Relaxed structures from a DFT study of interstitial H in a stack of amorphous HfO2 between TiN(001) electrodes with 5.2 more O per nm²

They can include metastable forms and reference structures, such as a clean host or a free molecule. Learned potentials proposed many of the starting structures, and made any amorphous part.

A periodic cell (Hf53N65O118Ti65), relaxed in HSE06:
301
Lattice="10.79 0 0 0 10.79 0 0.7237 -0.3621 28.615" pbc="T T T"
Ti 1.741 1.534 0.012
Ti 3.4 3.975 0.047
Ti 0.931 5.589 0.008
Ti 5.16 6.48 0.023
Ti 4.351 10.661 0.044
Ti 10.082 3.127 0.082
N 9.663 5.212 0.123
N 7.191 6.89 0.144
Ti 2.437 8.141 0.08
N 8.838 9.383 0.132
N 2.078 10.202 0.066
N 6.322 0.279 0.214
N 3.845 1.916 0.177
N 7.96 2.725 0.225
N 1.337 3.542 0.225
N 5.516 4.429 0.224
N 2.973 6.075 0.156
N 0.512 7.685 0.199
N 4.762 8.593 0.2
N 10.445 1.117 0.267
Ti 6.397 0.313 2.25
N 8.405 0.664 2.235
N 1.76 1.485 2.209
N 5.914 2.329 2.183
N 10.06 3.16 2.215
N 3.423 3.991 2.196
N 7.587 4.82 2.203
N 0.931 5.64 2.205
N 5.09 6.494 2.208
N 9.228 7.304 2.195
Ti 0.461 7.741 2.25
N 2.58 8.16 2.169
Ti 4.702 8.608 2.229
N 6.769 8.973 2.206
Ti 8.868 9.379 2.234
N 0.083 9.805 2.247
Ti 2.078 10.19 2.227
N 4.25 10.63 2.179
Ti 10.401 1.04 2.258
Ti 3.914 1.889 2.266
Ti 7.926 2.737 2.256
Ti 1.382 3.562 2.299
Ti 5.498 4.361 2.269
Ti 9.673 5.261 2.276
Ti 2.96 6.097 2.262
Ti 7.218 6.876 2.267
N 6.327 0.252 4.347
Ti 1.731 1.517 4.324
N 3.835 1.917 4.34
Ti 5.925 2.329 4.345
N 7.995 2.738 4.348
Ti 10.076 3.109 4.329
Ti 3.413 3.99 4.311
N 5.508 4.404 4.339
Ti 7.592 4.847 4.336
N 9.644 5.234 4.338
Ti 0.91 5.61 4.321
N 3.012 6.058 4.323
Ti 5.124 6.503 4.335
N 7.168 6.901 4.315
N 0.514 7.73 4.343
Ti 2.635 8.14 4.319
N 4.667 8.561 4.317
Ti 6.711 8.95 4.34
N 8.815 9.395 4.337
N 2.181 10.22 4.314
Ti 4.233 10.621 4.298
Ti 8.43 0.649 4.37
N 10.473 1.081 4.353
N 1.346 3.576 4.358
Ti 9.193 7.347 4.363
Ti 0.11 9.858 4.381
Ti 10.463 1.107 6.44
Ti 3.873 1.883 6.439
Ti 7.961 2.731 6.442
Ti 1.393 3.576 6.415
Ti 5.481 4.31 6.402
Ti 9.696 5.226 6.421
Ti 2.958 6.06 6.39
N 5.089 6.472 6.431
Ti 7.195 6.879 6.373
Ti 0.524 7.733 6.436
Ti 4.652 8.635 6.388
Ti 8.81 9.408 6.436
Ti 2.185 10.232 6.419
N 4.256 10.633 6.439
Ti 6.32 0.297 6.461
N 8.402 0.674 6.496
N 1.767 1.507 6.474
N 5.916 2.314 6.497
N 10.073 3.16 6.456
N 3.429 3.978 6.464
N 7.58 4.814 6.463
N 0.937 5.646 6.471
N 9.235 7.325 6.489
N 2.6 8.153 6.463
N 6.735 8.975 6.476
N 10.896 9.819 6.502
N 9.635 5.249 8.442
N 2.988 6.039 8.42
N 7.173 6.888 8.434
N 6.316 0.256 8.542
N 10.511 1.102 8.505
N 3.831 1.925 8.477
N 7.977 2.749 8.478
N 1.377 3.588 8.528
N 5.547 4.362 8.487
Ti 5.125 6.436 8.486
N 0.538 7.768 8.511
N 4.639 8.555 8.49
N 8.787 9.392 8.521
N 2.201 10.238 8.475
Ti 9.166 7.376 8.626
Ti 2.67 8.123 8.601
Ti 10.964 9.872 8.641
Ti 7.626 4.844 8.652
Ti 0.947 5.616 8.702
Ti 8.414 0.65 8.803
Ti 1.761 1.55 8.807
Ti 5.938 2.325 8.796
Ti 10.064 3.152 8.834
Ti 3.417 3.977 8.822
Ti 6.645 8.914 8.752
Ti 4.216 -0.071 8.975
O 5.041 6.161 10.317
O 8.591 0.822 10.518
O 9.973 3.428 10.524
O 7.629 4.908 10.535
O 0.67 5.805 10.453
O 9.318 7.367 10.524
O 2.654 7.977 10.465
O 0.271 9.807 10.495
O 5.718 2.447 10.567
O 3.693 3.851 10.599
O 6.401 8.54 10.556
O 4.156 0.228 10.659
O 1.866 1.494 10.672
Hf 0.636 7.853 11.25
Hf 5.758 4.443 11.267
Hf 9.638 5.225 11.569
Hf 4.375 7.601 11.581
Hf 3.757 2.033 11.93
Hf 7.938 8.402 11.908
Hf 1.018 0.205 12.049
O 7.364 10.349 12.386
Hf 8.44 1.288 12.466
O 7.322 2.872 12.564
O 1.603 9.121 12.619
O 5.491 6.092 12.697
O 10.899 6.557 12.668
O 9.732 8.883 12.656
O 8.313 6.463 12.801
O 2.997 6.807 12.841
O 10.441 1.335 12.935
O 2.423 3.458 13.016
O 4.87 3.635 12.979
O 4.534 9.002 12.964
O 2.562 0.859 13.141
O 10.043 4.142 13.133
O 4.986 1.137 13.565
O 6.994 8.264 13.728
Hf 3.399 5.139 13.89
Hf 6.109 10.105 14.017
Hf 0.712 3.294 14.114
Hf 9.766 7.445 14.119
Hf 2.825 8.601 14.229
Hf 6.304 2.758 14.384
Hf 6.66 6.287 14.413
O 7.521 1.039 14.457
O 7.397 4.449 14.711
O 0.817 7.795 14.948
O 1.638 4.937 14.955
Hf 3.344 0.93 15.181
O 4.922 5.23 15.217
O 4.4 9.849 15.241
O 1.895 10.114 15.233
O 8.579 6.445 15.531
O 3.216 7.013 15.481
O 9.273 8.864 15.502
O 1.736 2.101 15.568
O 10.197 3.308 15.804
O 10.112 0.65 15.853
O 4.8 2.373 15.857
O 6.851 9.909 16.006
O 6.223 7.288 16.187
Hf 11.018 9.553 16.273
O 7.412 2.688 16.423
Hf 8.729 4.501 16.355
Hf 8.219 0.701 16.525
Hf 1.393 6.475 16.524
Hf 11.182 1.978 17.127
Hf 4.58 6.385 17.071
Hf 7.91 8.2 17.054
O 3.557 0.415 17.197
O 10.514 5.503 17.172
Hf 5.101 9.809 17.302
O 0.655 8.032 17.505
Hf 5.71 2.742 17.672
O 4.049 8.227 17.687
O 9.01 9.885 17.742
O 0.804 0.049 17.837
O 6.47 0.771 17.893
O 5.788 4.749 17.853
O 2.748 5.811 17.878
O 9.389 1.661 18.135
O 8.449 4.301 18.33
O 8.213 6.669 18.313
O 6.525 8.845 18.489
O 1.735 2.205 18.637
Hf 2.653 0.406 19.034
Hf 9.986 5.85 19.096
O 4.547 2.036 19.213
O 4.935 6.463 19.388
O 4.575 10.225 19.436
Hf 10.101 10.494 19.414
O 10.705 3.928 19.466
O 6.842 2.819 19.618
Hf 6.895 5.476 19.588
Hf 8.906 2.841 19.857
O 9.684 8.419 19.873
Hf 6.301 0.657 19.963
Hf 2.93 6.107 20.015
O 0.931 6.553 19.999
O 1.317 9.896 19.982
O 2.955 4.106 20.128
O 8.333 0.656 20.329
Hf 5.271 8.343 20.266
O 10.607 1.506 20.496
Hf 1.302 2.946 20.64
O 8.678 5.05 20.625
O 7.148 7.284 20.591
O 3.082 8.011 20.803
O 2.696 1.317 20.865
Hf 4.462 3.027 21
Hf 0.779 8.318 21.095
O 5.673 4.621 21.348
O 6.448 9.756 21.258
Hf 8.498 8.485 21.58
O 10.173 9.903 21.6
O 5.551 1.44 21.72
O 8.934 2.877 21.968
O 0.597 4.303 22.055
O 9.867 7.141 22.108
O 2.997 5.899 22.152
O 5.236 7.392 22.181
Hf 9.608 0.964 22.372
O 2.992 2.998 22.513
O 3.926 9.986 22.471
Hf 9.442 4.966 22.666
Hf 2.749 0.814 22.886
O 0.733 1.392 23.009
O 1.415 8.344 23.044
O 8.138 10.312 22.97
Hf 5.85 -0.114 23.134
Hf 3.489 7.84 23.09
Hf 5.875 5.581 23.181
O 7.734 5.936 23.196
Hf 2.027 4.708 23.471
O 4.269 1.206 24.184
O 10.881 5.738 24.207
O 6.839 1.17 24.422
O 6.449 3.784 24.368
O 9.309 3.857 24.441
O 3.951 4.448 24.438
O 9.48 1.154 24.526
O 6.518 9.245 24.483
O 1.903 -0.011 24.613
O 2.421 6.566 24.632
O 4.977 6.769 24.605
O 9.661 8.807 24.637
O 3.958 9.02 24.75
Hf 11.24 7.704 24.789
O 1.219 3.355 24.874
Hf 8.295 10.14 25.103
Hf 11.417 1.459 25.246
Hf 4.936 2.801 25.188
Hf 7.969 2.597 25.311
Hf 10.509 4.607 25.966
Hf 5.555 8.261 25.972
Hf 3.678 5.748 26.092
Hf 2.93 9.913 26.163
O 1.226 8.809 26.403
O 10.184 6.654 26.612
O 8.185 0.865 26.661
O 6.292 2.444 26.693
O 10.339 -0.193 26.794
O 2.274 1.048 26.805
O 10.635 2.669 26.833
O 4.073 3.774 26.819
O 8.501 4.224 26.77
O 1.697 5.227 26.8
O 7.484 8.78 26.751
O 4.918 10.133 26.829
O 5.667 6.254 26.857
O 3.582 7.769 26.872
Ti 11.308 9.608 28.061
Ti 9.06 0.444 28.195
Ti 6.589 2.023 28.445
Ti 9.997 6.868 28.395
Ti 8.297 4.443 28.541
Ti 7.527 8.601 28.563
